Relaxed structures from a DFT study of Al on Ga's site at the threading screw (c-type) dislocation in GaN (P63mc)

They can include metastable forms and reference structures, such as a clean host or a free molecule. Learned potentials proposed many of the starting structures, and made any amorphous part.

Carriers that the clean core traps (336 Ga and 336 N atoms, charge -2), relaxed in r2SCAN:
672
Lattice="17.5781 -19.2567 2.5678 20.6375 19.2567 -2.5087 0 0 10.3674" pbc="T T T"
N 15.402 13.289 -1.391
N 16.972 10.533 -1.336
N 23.316 10.562 -1.301
N 24.905 13.322 -1.288
N 20.143 10.551 -1.24
N 18.562 13.309 -1.187
N 21.734 13.321 -1.158
N 23.312 16.088 -0.987
Ga 13.748 8.712 -0.913
Ga 26.524 8.713 -0.886
N 20.148 16.078 -0.946
Ga 15.352 11.456 -0.796
Ga 15.34 5.958 -0.653
Ga 24.919 5.977 -0.679
Ga 16.941 8.707 -0.679
Ga 23.33 8.723 -0.665
Ga 24.93 11.467 -0.729
Ga 20.136 8.717 -0.594
Ga 18.54 11.461 -0.615
Ga 21.735 11.468 -0.594
Ga 16.947 14.211 -0.572
Ga 18.537 5.966 -0.505
Ga 21.731 5.973 -0.511
Ga 20.137 14.211 -0.458
Ga 23.331 14.216 -0.505
Ga 16.944 3.218 -0.323
Ga 20.133 3.225 -0.277
Ga 23.319 3.229 -0.346
N 4.26 3.244 -0.248
Ga 18.548 16.959 -0.242
Ga 21.724 16.963 -0.222
Ga 12.193 0.465 0.026
Ga 15.372 0.469 -0.004
Ga 18.547 0.471 0.005
Ga 21.709 0.478 0.009
Ga 24.857 0.478 -0.007
N 32.783 3.168 0.018
N 7.501 3.236 0.062
N 9.267 0.391 0.237
Ga 2.643 2.29 0.234
Ga 23.372 -2.265 0.372
Ga 5.835 2.289 0.356
Ga 34.451 2.255 0.384
N 28.283 -3.14 0.487
Ga 13.819 -2.286 0.485
N 31.22 5.943 0.476
N 9.053 5.958 0.506
Ga 26.566 -2.241 0.604
Ga 31.178 2.128 0.681
N 29.541 3.167 0.657
N 10.618 8.714 0.699
N 29.659 8.723 0.737
Ga 24.975 -5.014 0.78
N 8.952 -3.153 0.781
N 10.738 3.222 0.813
Ga 32.852 4.973 0.846
N 7.435 -5.934 0.923
Ga 12.241 -5.032 0.911
Ga 10.634 -2.248 0.942
Ga 9.053 2.39 0.877
Ga 7.397 5.039 0.876
N 28.061 5.964 0.928
N 12.218 5.955 0.977
N 13.789 8.709 1.043
Ga 10.649 -7.784 1.144
Ga 26.572 -7.761 1.08
N 31.471 -3.204 1.142
N 26.486 8.73 1.07
Ga 28.165 -4.959 1.182
Ga 8.986 7.791 1.153
N 15.392 11.448 1.157
N 24.903 11.495 1.227
N 5.825 -3.171 1.32
N 26.413 3.267 1.334
Ga 29.696 4.972 1.309
N 15.364 5.93 1.303
N 24.87 5.99 1.274
N 16.96 8.694 1.275
N 23.302 8.734 1.288
N 18.554 11.469 1.339
Ga 29.741 -7.768 1.448
Ga 9.065 -4.994 1.367
N 13.791 3.145 1.444
Ga 10.582 5.034 1.395
N 18.54 5.94 1.449
N 21.713 5.957 1.443
N 20.132 8.713 1.359
N 21.725 11.485 1.36
N 16.981 14.23 1.383
N 23.317 14.251 1.45
Ga 7.481 -7.784 1.501
N 34.568 -3.18 1.521
Ga 12.161 7.8 1.54
Ga 28.117 7.787 1.546
N 20.145 14.238 1.496
Ga 29.899 -2.145 1.559
N 27.59 0.529 1.605
N 16.954 3.173 1.634
N 23.289 3.196 1.607
Ga 13.751 10.555 1.648
Ga 31.351 -5.034 1.687
N 7.172 -0.377 1.667
N 20.125 3.187 1.678
Ga 26.525 10.556 1.719
N 18.559 16.996 1.713
N 21.727 17.001 1.733
Ga 5.883 -5.039 1.789
N 4.188 -0.394 1.809
N 33.12 -0.372 1.835
Ga 26.5 5.09 1.815
Ga 15.342 7.794 1.843
Ga 24.919 7.822 1.85
Ga 15.364 13.273 1.841
Ga 7.405 -2.258 1.894
N 1.072 -0.413 1.854
N 36.172 -0.415 1.915
N 24.773 0.408 1.941
Ga 28 2.268 1.858
Ga 13.746 5.037 1.873
Ga 16.947 10.537 1.895
Ga 23.331 10.563 1.93
Ga 24.933 13.313 1.941
N 30.171 -0.33 1.982
N 12.242 0.295 1.981
N 15.391 0.399 1.951
N 18.544 0.422 1.96
N 21.681 0.429 1.963
Ga 18.54 7.797 2
Ga 21.733 7.808 2.002
Ga 20.138 10.551 1.991
Ga 18.542 13.295 2.043
Ga 32.955 -2.266 2.141
Ga 12.224 2.224 2.06
Ga 16.942 5.049 2.101
Ga 23.327 5.062 2.079
Ga 21.736 13.304 2.072
Ga 4.262 -2.283 2.192
Ga 24.914 2.303 2.246
N 2.64 2.354 2.191
Ga 20.136 5.055 2.163
Ga 23.33 16.055 2.241
N 15.408 -16.031 2.307
N 18.625 -16.021 2.253
N 16.996 -2.339 2.28
N 20.176 -2.332 2.26
N 23.36 -2.338 2.332
Ga 8.81 0.346 2.31
Ga 15.37 2.293 2.322
N 5.817 2.381 2.306
N 34.493 2.359 2.345
Ga 20.133 16.044 2.283
N 13.826 -2.362 2.437
Ga 18.548 2.303 2.398
Ga 21.73 2.308 2.389
N 17.006 -13.292 2.506
N 20.218 -13.284 2.513
N 18.598 -5.078 2.486
N 21.791 -5.075 2.532
N 18.607 -10.552 2.609
N 17.003 -7.82 2.633
N 20.204 -7.813 2.619
N 15.408 -5.086 2.587
N 26.578 -2.347 2.576
Ga 2.63 0.464 2.593
Ga 5.732 0.475 2.589
N 31.294 2.422 2.647
N 13.784 -13.31 2.658
N 23.429 -13.285 2.694
N 15.399 -10.563 2.688
N 21.814 -10.547 2.687
N 24.987 -5.064 2.734
Ga 16.98 -0.454 2.703
Ga 20.132 -0.448 2.702
Ga 23.265 -0.443 2.724
Ga 26.425 -0.404 2.706
Ga 31.634 0.524 2.73
Ga 34.612 0.457 2.691
Ga 37.715 0.458 2.67
Ga 17.023 -16.974 2.802
N 13.807 -7.825 2.798
N 23.405 -7.806 2.756
Ga 13.834 -0.459 2.757
N 8.968 2.272 2.832
N 7.427 5.065 2.83
N 32.865 5.094 2.801
N 12.196 -10.552 2.913
N 25.015 -10.547 2.919
N 12.228 -5.096 2.864
N 10.678 -2.423 2.903
N 26.596 -7.798 3.036
Ga 18.597 -3.207 2.979
Ga 21.775 -3.2 3.011
Ga 4.215 3.217 2.979
Ga 15.415 -14.236 3.127
Ga 18.611 -14.222 3.062
Ga 21.798 -14.217 3.15
N 10.61 -7.779 3.102
N 28.179 -5.066 3.137
Ga 15.432 -3.216 3.069
Ga 10.715 -0.537 3.113
N 9.033 7.775 3.111
Ga 17.014 -11.478 3.24
Ga 20.202 -11.466 3.243
Ga 17.018 -5.969 3.206
Ga 20.197 -5.957 3.184
Ga 24.964 -3.17 3.172
Ga 32.903 3.213 3.225
Ga 15.424 -8.733 3.345
Ga 18.609 -8.717 3.26
Ga 21.793 -8.707 3.326
Ga 23.379 -5.944 3.311
N 9.012 -4.996 3.328
Ga 7.384 3.185 3.275
N 29.642 5.02 3.268
Ga 13.82 -11.493 3.39
Ga 23.386 -11.462 3.405
N 29.783 -7.784 3.405
Ga 13.847 -5.985 3.387
Ga 12.298 -3.247 3.368
N 10.627 4.978 3.357
Ga 24.973 -8.704 3.539
N 7.437 -7.76 3.459
N 29.863 -2.533 3.474
N 12.203 7.762 3.499
N 28.071 7.786 3.504
Ga 12.235 -8.724 3.573
Ga 26.546 -5.943 3.601
N 31.418 -5.08 3.636
N 13.789 10.54 3.605
Ga 10.645 -11.498 3.682
Ga 10.654 -5.946 3.73
N 5.851 -4.984 3.747
Ga 28.142 -3.215 3.676
Ga 8.982 5.937 3.731
Ga 31.29 5.925 3.698
N 26.491 10.558 3.675
Ga 29.743 -0.624 3.846
N 27.969 2.286 3.81
Ga 29.668 3.167 3.844
N 13.791 4.992 3.831
N 26.453 5.062 3.772
N 15.373 7.772 3.799
N 24.89 7.81 3.804
N 16.965 10.541 3.849
N 15.382 13.309 3.794
Ga 9.064 -8.711 3.904
Ga 28.149 -8.696 3.87
N 7.435 -2.174 3.853
Ga 10.573 8.716 3.926
N 20.14 10.555 3.944
N 23.313 10.565 3.884
N 24.902 13.324 3.897
Ga 29.737 -5.937 4.027
Ga 9.081 -3.173 3.986
N 12.239 2.18 4.005
Ga 10.567 3.147 4.006
N 23.297 5.043 4.034
N 18.549 7.784 3.954
N 21.721 7.798 3.956
Ga 29.704 8.703 3.964
N 18.552 13.316 3.997
N 21.728 13.324 4.027
N 32.981 -2.254 4.094
N 4.266 -2.234 4.149
N 16.959 5.017 4.056
N 20.131 5.031 4.117
Ga 7.481 -5.941 4.151
N 24.864 2.283 4.208
Ga 12.153 5.945 4.204
Ga 28.117 5.945 4.156
N 20.129 16.084 4.238
N 23.304 16.09 4.198
N 15.374 2.25 4.276
N 21.713 2.275 4.345
Ga 13.748 8.715 4.271
Ga 26.526 8.714 4.297
Ga 31.357 -3.27 4.38
N 18.545 2.267 4.353
Ga 15.344 11.468 4.386
Ga 5.903 -3.182 4.546
N 2.667 0.504 4.546
N 5.862 0.537 4.521
Ga 26.503 3.252 4.549
Ga 15.34 5.96 4.53
Ga 24.919 5.985 4.508
Ga 16.939 8.712 4.504
Ga 23.328 8.726 4.52
Ga 24.93 11.468 4.455
N 34.541 0.489 4.645
N 37.706 0.496 4.624
Ga 20.134 8.719 4.589
Ga 18.536 11.465 4.568
Ga 21.732 11.47 4.59
Ga 16.936 14.218 4.61
Ga 34.515 -3.215 4.737
N 13.767 -0.51 4.713
N 16.959 -0.492 4.657
N 20.132 -0.485 4.657
N 23.281 -0.486 4.678
N 26.386 -0.478 4.682
N 31.358 0.463 4.698
Ga 13.739 3.207 4.667
Ga 18.537 5.968 4.678
Ga 21.731 5.976 4.672
Ga 20.131 14.214 4.727
Ga 23.327 14.218 4.679
N 17.038 -16.911 4.76
Ga 28.039 0.478 4.834
Ga 23.325 3.236 4.829
N 18.583 -3.231 4.934
Ga 7.513 -0.406 4.907
N 4.262 3.245 4.936
Ga 16.946 3.218 4.861
Ga 20.137 3.225 4.906
Ga 18.522 16.958 4.944
N 18.618 -14.169 5.017
N 15.382 -3.237 5.025
N 21.784 -3.228 4.969
Ga 4.272 -0.451 5.045
Ga 21.712 16.963 4.963
N 15.422 -14.169 5.082
N 21.811 -14.162 5.104
N 20.202 -5.967 5.138
N 24.995 -3.221 5.135
Ga 1.077 -0.462 5.088
Ga 32.915 -0.486 5.098
N 10.466 -0.407 5.092
Ga 24.867 0.513 5.149
N 17.012 -11.439 5.194
N 20.213 -11.435 5.196
N 18.608 -8.704 5.213
N 16.998 -5.971 5.16
Ga 36.114 -0.473 5.153
Ga 12.194 0.465 5.21
Ga 15.374 0.47 5.181
Ga 18.552 0.472 5.192
Ga 21.719 0.482 5.198
N 7.502 3.236 5.246
N 32.843 3.227 5.185
N 13.81 -11.441 5.344
N 15.404 -8.708 5.299
N 21.813 -8.703 5.28
N 13.792 -5.97 5.343
N 23.41 -5.963 5.268
N 12.163 -3.212 5.331
N 23.414 -11.444 5.36
N 9.266 0.391 5.422
Ga 2.646 2.29 5.419
Ga 15.444 -16.049 5.534
Ga 18.62 -16.045 5.482
N 12.198 -8.71 5.53
N 25.016 -8.71 5.497
Ga 16.997 -2.285 5.509
Ga 20.183 -2.28 5.488
Ga 5.837 2.29 5.541
N 10.609 -11.471 5.64
N 26.615 -5.948 5.563
Ga 23.37 -2.263 5.561
Ga 34.474 2.266 5.565
Ga 17.02 -13.3 5.735
Ga 20.202 -13.292 5.743
N 10.591 -5.943 5.69
Ga 18.604 -5.037 5.716
N 28.245 -3.161 5.652
Ga 13.819 -2.286 5.669
N 9.054 5.959 5.69
N 31.236 5.955 5.659
Ga 18.609 -10.544 5.84
N 28.197 -8.716 5.828
Ga 20.202 -7.786 5.849
Ga 15.42 -5.043 5.817
Ga 21.791 -5.027 5.763
Ga 26.556 -2.23 5.764
Ga 31.277 2.212 5.803
N 29.603 3.195 5.808
Ga 13.838 -13.302 5.883
Ga 23.382 -13.294 5.921
Ga 15.424 -10.551 5.917
Ga 21.795 -10.537 5.917
N 9.021 -8.708 5.861
Ga 17.015 -7.795 5.864
N 10.62 8.716 5.883
N 29.658 8.721 5.921
Ga 13.829 -7.801 6.028
Ga 23.389 -7.778 5.986
N 29.787 -5.939 5.988
Ga 24.975 -5.004 5.966
N 8.95 -3.152 5.965
N 10.739 3.222 5.997
Ga 32.875 5.001 6.039
Ga 12.236 -10.559 6.139
Ga 24.981 -10.541 6.147
N 7.434 -5.932 6.107
Ga 12.241 -5.031 6.095
Ga 10.634 -2.248 6.126
Ga 9.053 2.39 6.061
Ga 7.398 5.04 6.06
N 28.072 5.95 6.114
N 12.219 5.955 6.161
N 13.791 8.707 6.227
Ga 10.649 -7.783 6.328
Ga 26.568 -7.763 6.265
N 31.38 -3.152 6.322
Ga 8.988 7.792 6.337
N 26.489 8.723 6.253
N 15.393 11.448 6.339
Ga 28.147 -4.965 6.366
N 24.905 11.491 6.41
N 5.822 -3.169 6.505
N 26.479 3.173 6.504
Ga 29.718 4.98 6.494
N 15.366 5.928 6.487
N 24.897 5.955 6.462
N 16.962 8.693 6.458
N 20.137 8.708 6.543
N 23.312 8.721 6.473
N 18.557 11.466 6.522
N 21.729 11.479 6.544
Ga 29.738 -7.766 6.629
Ga 9.065 -4.993 6.551
N 13.794 3.144 6.628
Ga 10.582 5.034 6.579
N 18.545 5.937 6.633
N 21.723 5.948 6.627
N 16.988 14.228 6.565
N 23.319 14.249 6.633
Ga 7.48 -7.783 6.685
N 34.531 -3.168 6.696
Ga 29.732 -2.171 6.701
Ga 12.162 7.8 6.724
Ga 28.117 7.779 6.729
N 20.149 14.236 6.68
N 28.239 0.347 6.831
N 16.961 3.171 6.818
N 23.321 3.181 6.789
Ga 13.755 10.552 6.833
Ga 31.324 -5.011 6.86
N 7.169 -0.376 6.852
N 20.14 3.181 6.862
Ga 26.526 10.551 6.902
N 18.57 16.995 6.896
N 21.732 17.001 6.916
Ga 5.881 -5.038 6.973
N 1.045 -0.411 7.041
N 4.178 -0.393 6.994
Ga 28.123 2.279 6.993
Ga 26.528 5.038 6.995
Ga 15.343 7.793 7.027
Ga 24.931 7.801 7.033
Ga 15.371 13.272 7.024
Ga 7.402 -2.257 7.078
N 32.915 -0.382 7.059
N 36.097 -0.413 7.106
N 15.401 0.398 7.136
N 18.57 0.42 7.146
N 24.949 0.411 7.107
Ga 13.748 5.036 7.057
Ga 16.95 10.535 7.078
Ga 23.336 10.555 7.113
Ga 24.935 13.31 7.124
N 29.526 -0.28 7.224
N 12.246 0.295 7.165
N 21.751 0.425 7.152
Ga 12.227 2.224 7.244
Ga 18.542 7.795 7.184
Ga 21.738 7.802 7.187
Ga 20.141 10.548 7.175
Ga 18.547 13.291 7.227
Ga 32.907 -2.29 7.333
Ga 16.945 5.047 7.285
Ga 20.142 5.051 7.347
Ga 23.336 5.051 7.265
Ga 21.739 13.3 7.256
N 18.63 -16.018 7.437
Ga 4.257 -2.283 7.377
N 20.194 -2.329 7.444
N 2.632 2.353 7.375
Ga 23.333 16.053 7.424
N 15.425 -16.023 7.491
N 17.005 -2.338 7.463
N 23.401 -2.329 7.518
Ga 8.809 0.345 7.495
Ga 15.375 2.292 7.506
Ga 24.942 2.303 7.458
N 34.458 2.347 7.524
N 5.814 2.381 7.49
Ga 20.14 16.043 7.467
N 13.83 -2.361 7.62
Ga 18.557 2.302 7.582
Ga 21.747 2.307 7.576
N 17.013 -13.287 7.69
N 20.221 -13.281 7.698
N 18.604 -5.074 7.67
N 21.803 -5.066 7.717
N 26.648 -2.371 7.732
N 13.8 -13.292 7.842
N 18.611 -10.549 7.794
N 17.007 -7.816 7.817
N 20.209 -7.808 7.803
N 15.412 -5.084 7.77
Ga 2.614 0.462 7.776
Ga 5.726 0.474 7.772
Ga 31.364 0.531 7.837
N 31.237 2.415 7.801
N 23.431 -13.283 7.879
N 15.405 -10.555 7.871
N 21.817 -10.543 7.871
N 23.411 -7.799 7.94
N 25.004 -5.05 7.92
Ga 13.839 -0.459 7.94
Ga 16.995 -0.453 7.885
Ga 20.17 -0.446 7.884
Ga 23.364 -0.433 7.906
Ga 26.57 -0.443 7.882
Ga 34.501 0.445 7.866
Ga 37.672 0.454 7.852
Ga 17.031 -16.972 7.988
N 13.81 -7.822 7.982
N 12.23 -5.095 8.047
N 8.967 2.272 8.016
N 7.426 5.065 8.014
N 32.85 5.064 7.997
N 12.2 -10.546 8.096
N 25.018 -10.542 8.103
N 10.679 -2.422 8.086
Ga 18.614 -14.22 8.247
N 26.603 -7.787 8.222
Ga 18.609 -3.202 8.162
Ga 21.8 -3.187 8.196
Ga 4.21 3.215 8.162
Ga 15.423 -14.23 8.312
Ga 21.8 -14.215 8.334
N 10.61 -7.779 8.286
N 28.209 -5.048 8.329
Ga 15.438 -3.214 8.253
Ga 10.717 -0.536 8.295
N 9.033 7.775 8.295
Ga 17.018 -11.474 8.425
Ga 20.205 -11.463 8.427
Ga 18.612 -8.713 8.443
Ga 17.023 -5.965 8.39
Ga 20.205 -5.95 8.367
Ga 25.012 -3.154 8.37
Ga 32.858 3.173 8.424
Ga 15.428 -8.727 8.529
Ga 21.798 -8.702 8.509
Ga 23.392 -5.935 8.494
N 9.013 -4.997 8.512
Ga 7.382 3.185 8.458
N 10.627 4.978 8.541
N 29.63 5.012 8.46
Ga 13.827 -11.482 8.575
Ga 23.388 -11.459 8.589
N 7.437 -7.762 8.643
N 29.788 -7.786 8.588
Ga 13.85 -5.983 8.57
Ga 12.3 -3.246 8.551
Ga 24.979 -8.697 8.723
N 29.95 -2.445 8.666
N 12.203 7.761 8.682
N 28.068 7.785 8.686
Ga 12.237 -8.72 8.757
Ga 26.564 -5.928 8.788
N 31.424 -5.075 8.81
N 13.791 10.536 8.789
Ga 10.649 -11.491 8.866
Ga 10.655 -5.946 8.914
N 5.852 -4.985 8.931
Ga 28.215 -3.205 8.894
N 27.933 2.236 8.938
N 26.451 5.039 8.948
Ga 8.981 5.937 8.914
Ga 31.28 5.917 8.886
N 26.491 10.557 8.858
N 7.436 -2.174 9.037
N 13.791 4.992 9.015
N 15.373 7.77 8.983
N 24.892 7.803 8.986
Ga 9.064 -8.712 9.088
Ga 28.152 -8.695 9.054
Ga 29.602 3.171 9.073
N 18.551 7.781 9.137
N 21.722 7.794 9.139
Ga 10.574 8.716 9.11
Ga 29.702 8.7 9.148
Ga 29.753 -5.946 9.217
Ga 9.083 -3.173 9.169
N 12.238 2.18 9.189
Ga 10.565 3.146 9.189
N 16.958 5.017 9.239
N 23.296 5.035 9.217
Ga 7.481 -5.942 9.334
N 33.016 -2.264 9.277
N 4.268 -2.235 9.332
Ga 29.698 -0.649 9.325
N 20.13 5.029 9.3
Ga 28.104 5.948 9.34
N 24.856 2.263 9.408
Ga 12.152 5.944 9.387
N 15.371 2.25 9.46
N 18.541 2.267 9.536
N 21.706 2.274 9.528
Ga 31.403 -3.281 9.579
Ga 5.904 -3.183 9.729
N 2.667 0.504 9.727
N 5.862 0.537 9.704
N 26.281 -0.591 9.785
N 16.955 -0.494 9.839
N 20.122 -0.488 9.835
N 23.259 -0.492 9.847
N 31.33 0.395 9.779
N 34.537 0.492 9.805
N 37.705 0.496 9.802
Ga 13.737 3.207 9.85
Ga 26.502 3.23 9.755
N 17.021 -16.915 9.944
Ga 34.536 -3.222 9.933
N 13.765 -0.511 9.896
N 18.582 -3.232 10.117
Ga 7.513 -0.406 10.09
N 18.612 -14.174 10.201
N 15.381 -3.238 10.209
N 21.783 -3.23 10.151
Ga 4.271 -0.451 10.227
Ga 27.886 0.41 10.175
N 15.412 -14.182 10.267
N 21.809 -14.164 10.288
N 16.997 -5.973 10.344
N 20.201 -5.968 10.321
N 24.998 -3.235 10.329
Ga 1.076 -0.461 10.268
Ga 32.921 -0.489 10.255
Ga 36.109 -0.468 10.328
N 10.465 -0.407 10.274
N 17.008 -11.445 10.378
N 20.211 -11.438 10.38
N 18.606 -8.707 10.396
N 13.805 -11.452 10.53
N 23.414 -11.444 10.544
N 15.402 -8.712 10.483
N 21.812 -8.705 10.463
N 13.791 -5.972 10.527
N 23.409 -5.969 10.45
N 12.163 -3.213 10.515
Ga 15.418 -16.065 10.718
Ga 18.609 -16.05 10.665
N 12.197 -8.713 10.714
N 25.018 -8.709 10.68
N 26.626 -5.944 10.747
Ga 16.996 -2.286 10.692
Ga 20.182 -2.281 10.67
N 10.606 -11.478 10.824
Ga 17.012 -13.307 10.919
Ga 20.198 -13.295 10.926
N 10.591 -5.944 10.873
Ga 18.603 -5.038 10.899
Ga 21.791 -5.029 10.944
Ga 18.606 -10.547 11.023
N 9.021 -8.71 11.044
N 28.2 -8.717 11.012
Ga 17.013 -7.798 11.047
Ga 20.201 -7.788 11.032
Ga 15.419 -5.045 11
Ga 13.826 -13.318 11.069
Ga 23.381 -13.295 11.104
Ga 15.42 -10.558 11.101
Ga 21.793 -10.54 11.1
Ga 13.828 -7.803 11.212
Ga 23.388 -7.781 11.169
N 29.802 -5.942 11.175
Ga 12.233 -10.564 11.324
Ga 24.981 -10.541 11.33
